Relaxed surfaces of Pt2AlY (P63/mmc)

Miller indices refer to the conventional cell with roughly a = 4.3 Å, c = 8.9 Å. A slab's termination, or an adsorbate's site, needn't be the most stable one. Unless it was free, the lattice is the bulk crystal's, which may come from another functional.

A (0001) slab (4 Al, 8 Pt and 4 Y atoms), relaxed in r2SCAN with the first 8 atoms held:
16
Lattice="4.3123 0 0 -2.1562 3.7346 0 0 0 32.2534" pbc="T T F"
Pt 0 2.49 12.278
Al 0 0 13.034
Pt 2.156 1.245 13.789
Y 0 2.49 15.347
Pt 2.156 1.245 16.906
Al 0 0 17.661
Pt 0 2.49 18.417
Y 2.156 1.245 19.975
Pt 2.156 1.245 7.861
Al 0 0 8.351
Pt 0 2.49 9.182
Y 2.156 1.245 10.708
Pt 0 2.49 21.548
Al 0 0 22.289
Pt 2.156 1.245 23.122
Y 0 2.49 24.443

A (10-13) slab (20 Al, 40 Pt and 20 Y atoms), relaxed in r2SCAN:
80
Lattice="8.6247 0 0 2.1562 14.5326 0 0 0 27.1929" pbc="T T F"
Al 8.624 2.912 7.887
Y 2.137 5.439 8.725
Y 6.488 5.441 8.724
Pt 8.626 0.577 8.783
Pt 4.313 0.759 8.834
Al 2.16 8.779 8.812
Al 6.464 8.781 8.82
Pt 4.321 10.164 8.852
Pt 8.615 10.168 8.854
Pt 4.311 7.355 9.041
Y 2.157 12.159 9.044
Y 6.467 12.212 9.047
Pt 2.119 2.528 9.051
Pt 6.505 2.527 9.05
Pt 8.624 7.374 9.059
Al 2.162 0.053 9.96
Al 6.464 0.051 9.959
Y 4.313 2.536 11.047
Y 8.624 2.5 11.032
Pt 2.157 7.319 11.001
Pt 6.467 7.321 11.001
Pt 4.317 12.208 10.955
Pt 8.62 12.207 10.953
Al 4.313 5.912 11.186
Al 8.624 5.907 11.197
Pt 2.157 4.488 11.435
Pt 6.468 4.489 11.436
Pt 2.156 14.103 11.414
Pt 6.469 14.097 11.41
Y 4.311 9.273 11.454
Y 8.625 9.271 11.455
Al 2.155 11.747 12.403
Al 6.47 11.746 12.399
Pt 4.312 4.476 13.389
Pt 8.624 4.457 13.381
Y 4.321 14.146 13.387
Y 8.618 14.146 13.388
Pt 2.157 9.333 13.461
Pt 6.468 9.335 13.458
Al 2.156 3.016 13.596
Al 6.469 3.016 13.596
Pt 4.312 11.232 13.732
Pt 8.626 11.23 13.734
Pt 4.313 1.575 13.812
Pt 8.625 1.556 13.804
Y 2.147 6.418 13.806
Y 6.476 6.419 13.805
Al 4.314 8.818 14.79
Al 8.623 8.819 14.794
Y 2.157 11.292 15.739
Y 6.469 11.294 15.738
Pt 2.156 1.544 15.758
Pt 6.469 1.543 15.757
Pt 4.312 6.462 15.779
Pt 8.624 6.467 15.783
Al 4.313 0.125 15.996
Al 8.624 0.12 16.007
Y 8.624 3.496 16.146
Y 4.313 3.532 16.161
Pt 2.152 8.356 16.238
Pt 6.473 8.358 16.24
Pt 4.312 13.246 16.192
Pt 8.627 13.244 16.192
Al 2.15 5.979 17.233
Al 6.473 5.981 17.234
Pt 2.193 3.504 18.142
Pt 6.432 3.505 18.143
Y 4.311 8.406 18.149
Y 8.626 8.352 18.146
Pt 6.469 13.19 18.134
Pt 2.157 13.209 18.151
Pt 2.148 10.4 18.341
Pt 6.479 10.397 18.339
Pt 8.624 5.273 18.359
Pt 4.312 5.455 18.41
Al 4.309 11.786 18.381
Al 8.629 11.784 18.373
Y 2.175 0.593 18.468
Y 6.449 0.591 18.469
Al 4.313 3.12 19.306

A (10-12) slab (16 Al, 32 Pt and 16 Y atoms), relaxed in r2SCAN:
64
Lattice="8.6247 0 0 0 11.8937 0 0 0 26.9451" pbc="T T F"
Pt 0.004 1.516 7.854
Pt 2.031 3.467 7.992
Y 4.315 10.45 8.733
Y 0.023 10.616 8.666
Pt 2.145 8.562 8.844
Pt 6.481 8.568 8.864
Al 0.008 7.199 9.133
Al 4.282 7.186 9.102
Al 6.567 1.185 9.168
Al 2.132 1.382 9.211
Pt 2.136 5.82 9.534
Y 4.322 3.845 9.597
Y 8.519 3.876 9.629
Pt 6.449 5.912 9.636
Pt 4.36 1.034 10.316
Pt 2.178 11.032 10.518
Pt 6.487 10.959 10.556
Pt 0.015 1.057 10.678
Pt 0 6.217 11.549
Pt 4.282 6.189 11.505
Y 2.16 8.212 11.573
Y 6.452 8.196 11.606
Al 2.135 4.85 11.965
Al 6.464 4.862 12.002
Al 0.011 10.79 12.025
Al 4.322 10.812 12.009
Y 2.209 1.485 12.513
Y 6.431 1.5 12.485
Pt 0.004 3.479 12.521
Pt 4.302 3.514 12.52
Pt 2.17 10.596 13.418
Pt 6.462 10.618 13.445
Pt 0.007 8.646 13.5
Pt 4.298 8.668 13.527
Pt 2.166 3.856 14.425
Pt 6.464 3.892 14.424
Y 4.259 5.886 14.432
Y 0.038 5.87 14.46
Al 0.005 2.508 14.944
Al 2.146 8.452 14.936
Al 6.458 8.474 14.92
Al 4.333 2.52 14.98
Y 0.016 11.068 15.34
Pt 2.187 1.181 15.44
Pt 6.468 1.153 15.396
Y 4.308 11.052 15.372
Pt 6.453 6.313 16.267
Pt 4.29 8.232 16.427
Pt 8.606 8.305 16.389
Pt 2.108 6.336 16.629
Pt 0.02 1.459 17.309
Y 2.146 3.525 17.348
Y 6.574 3.495 17.316
Pt 4.333 1.55 17.411
Al 4.336 5.988 17.734
Al 2.187 0.185 17.843
Al 6.46 0.172 17.812
Al 8.526 6.185 17.777
Pt 4.324 10.702 18.101
Pt 8.613 10.696 18.081
Y 2.154 8.814 18.212
Y 6.445 8.648 18.279
Pt 4.438 3.903 18.953
Pt 6.464 5.854 19.091

A (10-16) slab (16 Al, 32 Pt and 16 Y atoms), relaxed in r2SCAN:
64
Lattice="4.3123 0 0 0 24.244 0 0 0 25.785" pbc="T T F"
Pt 2.156 9.094 7.846
Y 2.156 17.236 7.843
Pt 2.156 0.811 7.912
Al 0 10.406 7.954
Al 2.156 22.601 8.024
Y 2.156 3.802 8.315
Pt 2.156 20.062 8.318
Pt 2.156 11.787 8.364
Y 0 13.617 9.05
Pt 0 21.725 8.97
Pt 0 5.49 9.118
Al 2.156 6.943 9.187
Al 0 19.109 9.267
Pt 0 8.272 9.456
Pt 0 16.517 9.466
Y 0 0.363 9.57
Y 2.156 10.042 10.55
Pt 2.156 18.229 10.532
Pt 2.156 2.161 10.617
Al 2.156 15.654 10.721
Al 0 3.576 10.79
Pt 2.156 5.026 11.019
Pt 2.156 13.054 10.953
Y 2.156 21.164 11.007
Pt 0 14.776 11.834
Y 0 6.753 11.971
Pt 0 22.91 11.975
Al 0 12.191 12.114
Al 2.156 0.087 12.215
Pt 0 1.532 12.411
Y 0 17.662 12.401
Pt 0 9.618 12.498
Pt 2.156 11.339 13.287
Y 2.156 3.294 13.384
Pt 2.156 19.424 13.374
Al 0 20.87 13.57
Al 2.156 8.765 13.671
Y 2.156 14.203 13.814
Pt 2.156 22.291 13.81
Pt 2.156 6.18 13.951
Pt 0 7.902 14.832
Pt 0 15.931 14.766
Y 0 24.036 14.778
Al 2.156 17.38 14.996
Al 0 5.303 15.064
Y 0 10.914 15.235
Pt 0 18.795 15.168
Pt 0 2.727 15.253
Y 2.156 20.593 16.215
Pt 2.156 4.44 16.319
Pt 2.156 12.685 16.329
Al 2.156 1.848 16.518
Al 0 14.013 16.598
Y 2.156 7.34 16.735
Pt 2.156 15.467 16.667
Pt 2.156 23.475 16.815
Pt 0 9.169 17.421
Pt 0 0.895 17.467
Y 0 17.154 17.47
Al 2.156 10.55 17.831
Al 0 22.6 17.761
Y 0 3.72 17.942
Pt 0 11.862 17.939
Pt 0 20.146 17.873

A (20-23) slab (14 Al, 28 Pt and 14 Y atoms), relaxed in r2SCAN with the first 17 atoms held:
56
Lattice="4.3123 0 0 2.1562 21.6382 0 0 0 26.7569" pbc="T T F"
Al 2.156 17.771 11.777
Pt 4.312 2.027 12.434
Y 2.156 9.254 12.443
Pt 4.312 16.48 12.451
Al 4.312 11.878 12.576
Pt 2.156 0.09 12.717
Pt 4.312 7.276 12.701
Y 2.156 14.502 12.709
Al 2.156 5.985 13.374
Pt 4.312 4.694 14.048
Pt 2.156 11.88 14.032
Y 4.312 19.106 14.04
Al 4.312 0.092 14.173
Y 2.156 2.716 14.306
Pt 4.312 9.942 14.314
Pt 2.156 17.128 14.298
Al 4.312 15.837 14.972
Y 2.156 1.262 7.822
Al 4.312 4.119 8.105
Pt 2.156 21.012 8.144
Al 4.312 19.68 8.573
Pt 2.156 3.956 9.222
Pt 2.156 18.45 9.269
Y 4.312 11.065 9.414
Pt 4.312 2 9.5
Al 2.156 13.889 9.529
Y 4.312 16.514 9.561
Pt 2.156 9.177 9.694
Al 4.312 7.841 10.167
Pt 4.312 13.79 10.663
Pt 2.156 6.579 10.795
Y 2.156 21.023 10.903
Al 2.156 2.023 10.98
Pt 2.156 11.885 11.108
Pt 4.312 19.039 11.117
Y 4.312 4.663 11.168
Y 4.312 7.294 15.646
Pt 2.156 14.552 15.629
Pt 2.156 0.101 15.669
Al 2.156 9.892 15.708
Y 4.312 12.559 15.89
Pt 2.156 19.826 15.856
Pt 2.156 5.342 15.958
Al 4.312 4.063 16.595
Pt 2.156 2.735 17.046
Pt 4.312 9.921 17.216
Y 2.156 17.195 17.199
Pt 2.156 8.013 17.312
Al 4.312 19.818 17.411
Y 4.312 0.742 17.496
Pt 4.312 15.207 17.547
Al 2.156 13.94 18.137
Pt 4.312 12.616 18.646
Pt 2.156 19.748 18.686
Y 2.156 10.727 18.824
Pt 4.312 17.785 18.81
